Relaxed crystal structures

Lu3Ga5O12 (Ia-3d), relaxed in HSE06:
{"group": "Ia-3d", "cell": {"a": 12.191}, "sites": [["Lu", "24c", 0.125, 0, 0.25], ["Ga", "16a", 0, 0, 0], ["Ga", "24d", 0.375, 0, 0.25], ["O", "96h", 0.0265, 0.0563, 0.6506]]}

La3Sc5O12 (Pm), relaxed in HSE06:
{"group": "Pm", "cell": {"a": 5.73, "b": 8.037, "c": 5.564, "beta": 90.73}, "sites": [["Sc", "1a", 0.06, 0, 0.98], ["La", "1a", 0.5661, 0, 0.4923], ["La", "1b", 0.4689, 0.5, 0.4718], ["La", "1b", 0.9742, 0.5, -0.0013], ["Sc", "2c", 0.0217, 0.2446, 0.4846], ["Sc", "2c", 0.5148, 0.2449, -0.0121], ["O", "1a", 0.4323, 0, 0.0775], ["O", "1a", 0.9823, 0, 0.3352], ["O", "1b", 0.0393, 0.5, 0.5814], ["O", "1b", 0.5582, 0.5, 0.8918], ["O", "2c", 0.3259, 0.2009, 0.6777], ["O", "2c", 0.8425, 0.175, 0.8064], ["O", "2c", 0.7137, 0.2935, 0.2951], ["O", "2c", 0.224, 0.3082, 0.1905]]}

La5Sc3O12 (P-1), relaxed in HSE06:
{"group": "P-1", "cell": {"a": 5.921, "b": 8.432, "c": 5.729, "alpha": 89.17, "beta": 89.88, "gamma": 90.71}, "sites": [["La", "1b", 0, 0, 0.5], ["Sc", "1d", 0.5, 0, 0], ["Sc", "1g", 0, 0.5, 0.5], ["Sc", "1e", 0.5, 0.5, 0], ["La", "2i", 0.0525, 0.2638, 0.9863], ["La", "2i", 0.547, 0.2653, 0.5213], ["O", "2i", 0.4518, 0.2545, 0.1197], ["O", "2i", 0.9516, 0.2699, 0.3861], ["O", "2i", 0.3179, 0.0772, 0.7139], ["O", "2i", 0.7919, 0.0765, 0.8272], ["O", "2i", 0.295, 0.4447, 0.7089], ["O", "2i", 0.7926, 0.4476, 0.7952]]}

La5Nd3O12 (P3m1), relaxed in HSE06:
{"group": "P3m1", "cell": {"a": 7.78, "c": 6.099}, "sites": [["Nd", "3d", 0.1677, 0.8323, 0.247], ["La", "1c", "2/3", "1/3", 0.2431], ["La", "3d", 0.8346, 0.1654, 0.7497], ["La", "1b", "1/3", "2/3", 0.7527], ["O", "3d", 0.1663, 0.8337, 0.6356], ["O", "1c", "2/3", "1/3", 0.6422], ["O", "3d", 0.8343, 0.1657, 0.3451], ["O", "1b", "1/3", "2/3", 0.3487], ["O", "1a", 0, 0, -0.0099], ["O", "3d", 0.4963, 0.5037, -0.0036]]}

La5Y3O12 (P3m1), relaxed in HSE06:
{"group": "P3m1", "cell": {"a": 7.652, "c": 6.03}, "sites": [["Y", "3d", 0.169, 0.831, 0.25], ["La", "1c", "2/3", "1/3", 0.2359], ["La", "3d", 0.8364, 0.1636, 0.7484], ["La", "1b", "1/3", "2/3", 0.7555], ["O", "3d", 0.1673, 0.8327, 0.6204], ["O", "1c", "2/3", "1/3", 0.6321], ["O", "3d", 0.8402, 0.1598, 0.3266], ["O", "1b", "1/3", "2/3", 0.3331], ["O", "1a", 0, 0, -0.03], ["O", "3d", 0.4944, 0.5056, -0.005]]}

La5Y3O12 (I212121), relaxed in HSE06:
{"group": "I2_12_12_1", "cell": {"a": 11.041, "b": 11.05, "c": 11.11}, "sites": [["La", "4a", 0.2181, 0, 0.25], ["La", "4a", 0.7218, 0, 0.25], ["La", "4b", 0.25, 0.7816, 0], ["La", "4c", 0, 0.25, 0.2141], ["La", "4c", 0, 0.25, 0.7215], ["Y", "4b", 0.25, 0.2849, 0], ["Y", "8d", 0.0001, 0.0036, 0.9977], ["O", "8d", 0.0937, 0.1318, 0.3733], ["O", "8d", 0.1038, 0.3592, 0.876], ["O", "8d", 0.1259, 0.0948, 0.6356], ["O", "8d", 0.1282, 0.4025, 0.1293], ["O", "8d", 0.1348, 0.3744, 0.5967], ["O", "8d", 0.1399, 0.1333, 0.0906]]}

Nd3Ac5O12 (P3m1), relaxed in r2SCAN:
{"group": "P3m1", "cell": {"a": 8.018, "c": 6.209}, "sites": [["Nd", "3d", 0.1682, 0.8318, 0.25], ["Ac", "1c", "2/3", "1/3", 0.2352], ["Ac", "3d", 0.8358, 0.1642, 0.7529], ["Ac", "1b", "1/3", "2/3", 0.7588], ["O", "3d", 0.1672, 0.8328, 0.6244], ["O", "1c", "2/3", "1/3", 0.6337], ["O", "3d", 0.8389, 0.1611, 0.3334], ["O", "1b", "1/3", "2/3", 0.3363], ["O", "1a", 0, 0, -0.024], ["O", "3d", 0.4958, 0.5042, -0.0048]]}

La5Sm3O12 (P3m1), relaxed in HSE06:
{"group": "P3m1", "cell": {"a": 7.731, "c": 6.066}, "sites": [["Sm", "3d", 0.1682, 0.8318, 0.248], ["La", "1c", "2/3", "1/3", 0.2403], ["La", "3d", 0.8353, 0.1647, 0.7494], ["La", "1b", "1/3", "2/3", 0.7539], ["O", "3d", 0.1665, 0.8335, 0.6295], ["O", "1c", "2/3", "1/3", 0.6389], ["O", "3d", 0.8363, 0.1637, 0.3383], ["O", "1b", "1/3", "2/3", 0.3431], ["O", "1a", 0, 0, -0.0171], ["O", "3d", 0.4953, 0.5047, -0.0043]]}

La5Nd3O12 (I212121), relaxed in HSE06:
{"group": "I2_12_12_1", "cell": {"a": 11.257, "b": 11.264, "c": 11.269}, "sites": [["La", "4a", 0.2196, 0, 0.25], ["La", "4a", 0.7207, 0, 0.25], ["La", "4b", 0.25, 0.7801, 0], ["La", "4c", 0, 0.25, 0.2183], ["La", "4c", 0, 0.25, 0.7205], ["Nd", "4b", 0.25, 0.2821, 0], ["Nd", "8d", 0.0005, 0.0012, 0.9993], ["O", "8d", 0.0992, 0.1374, 0.3714], ["O", "8d", 0.1021, 0.3602, 0.8725], ["O", "8d", 0.1284, 0.0998, 0.6385], ["O", "8d", 0.1286, 0.4001, 0.1369], ["O", "8d", 0.138, 0.3719, 0.6], ["O", "8d", 0.1399, 0.1301, 0.0979]]}

La5Nd3O12 (I213), relaxed in HSE06:
{"group": "I2_13", "cell": {"a": 11.257}, "sites": [["La", "8a", 0.2529, 0.2529, 0.2529], ["La", "12b", 0.9711, 0, 0.25], ["Nd", "12b", 0.47, 0, 0.25], ["O", "24c", 0.3937, 0.1475, 0.379], ["O", "24c", 0.6125, 0.8518, 0.6215]]}

La5Y3O12 (I213), relaxed in HSE06:
{"group": "I2_13", "cell": {"a": 11.046}, "sites": [["La", "8a", 0.2606, 0.2606, 0.2606], ["La", "12b", 0.9719, 0, 0.25], ["Y", "12b", 0.4698, 0, 0.25], ["O", "24c", 0.4039, 0.1454, 0.3814], ["O", "24c", 0.619, 0.8523, 0.6212]]}

La5Y3O12 (Pm), relaxed in HSE06:
{"group": "Pm", "cell": {"a": 14.688, "b": 7.258, "c": 9.01, "beta": 101.77}, "sites": [["La", "2c", 0.135, 0.2501, 0.49], ["La", "2c", 0.8665, 0.2488, 0.5079], ["La", "1a", 0.6346, 0, 0.483], ["La", "1b", 0.6364, 0.5, 0.4918], ["La", "1a", 0.3683, 0, 0.509], ["La", "1b", 0.3696, 0.5, 0.5093], ["La", "2c", 0.1895, 0.25, 0.1345], ["La", "2c", 0.8123, 0.2479, 0.8668], ["Y", "1a", 0.6917, 0, 0.1338], ["La", "1b", 0.6883, 0.5, 0.1348], ["La", "1a", 0.3145, 0, 0.8651], ["La", "1b", 0.3138, 0.5, 0.8644], ["Y", "2c", 0.4738, 0.248, 0.1793], ["Y", "2c", 0.5331, 0.247, 0.8178], ["Y", "1a", 0.9695, 0, 0.1839], ["Y", "1b", 0.971, 0.5, 0.1813], ["Y", "1a", 0.0304, 0, 0.818], ["Y", "1b", 0.0298, 0.5, 0.8163], ["O", "1a", 0.1216, 0, 0.2759], ["O", "1b", 0.1218, 0.5, 0.2747], ["O", "1a", 0.8791, 0, 0.7229], ["O", "1b", 0.8791, 0.5, 0.7235], ["O", "2c", 0.6253, 0.2361, 0.2695], ["O", "2c", 0.3819, 0.2511, 0.7236], ["O", "2c", 0.3311, 0.2506, 0.0396], ["O", "2c", 0.6728, 0.2384, 0.9674], ["O", "1a", 0.8272, 0, 0.0451], ["O", "1b", 0.8286, 0.5, 0.0389], ["O", "1a", 0.1723, 0, 0.9596], ["O", "1b", 0.1717, 0.5, 0.9594], ["O", "2c", 0.2899, 0.2514, 0.3818], ["O", "2c", 0.7125, 0.2494, 0.6176], ["O", "1a", 0.7895, 0, 0.3704], ["O", "1b", 0.7876, 0.5, 0.383], ["O", "1a", 0.2139, 0, 0.6173], ["O", "1b", 0.2137, 0.5, 0.6175], ["O", "1a", 0.4693, 0, 0.3273], ["O", "1b", 0.4745, 0.5, 0.3291], ["O", "1a", 0.5332, 0, 0.6685], ["O", "1b", 0.5362, 0.5, 0.6734], ["O", "2c", 0.9694, 0.2516, 0.3294], ["O", "2c", 0.0323, 0.2496, 0.6703], ["O", "2c", -0.0008, 0.2488, -0.0008], ["O", "1a", 0.4998, 0, -0.0026], ["O", "1b", 0.5044, 0.5, 0.0017]]}

La5Y3O12 (P1), relaxed in HSE06:
{"group": "P1", "cell": {"a": 6.938, "b": 6.99, "c": 6.996, "alpha": 91.74, "beta": 91.85, "gamma": 91.95}, "sites": [["La", "1a", 0, 0, 0], ["La", "1a", 0.11, 0.5028, 0.1304], ["La", "1a", 0.3004, 0.1863, 0.5129], ["La", "1a", 0.4969, 0.6902, 0.8154], ["La", "1a", 0.6207, 0.8089, 0.322], ["Y", "1a", 0.0517, 0.7443, 0.5692], ["Y", "1a", 0.5605, 0.2522, 0.0686], ["Y", "1a", 0.8048, 0.3116, 0.6238], ["O", "1a", 0.0019, 0.0554, 0.6566], ["O", "1a", 0.0764, 0.4339, 0.4776], ["O", "1a", 0.1526, 0.7178, 0.8753], ["O", "1a", 0.2515, 0.1872, 0.1563], ["O", "1a", 0.3616, 0.8446, 0.5347], ["O", "1a", 0.4689, 0.5579, 0.1313], ["O", "1a", 0.499, 0.3319, 0.7583], ["O", "1a", 0.6292, 0.1712, 0.3802], ["O", "1a", 0.6453, 0.9437, 0.0067], ["O", "1a", 0.7462, 0.6367, 0.5993], ["O", "1a", 0.8657, 0.3183, 0.9627], ["O", "1a", 0.9616, 0.7832, 0.26]]}
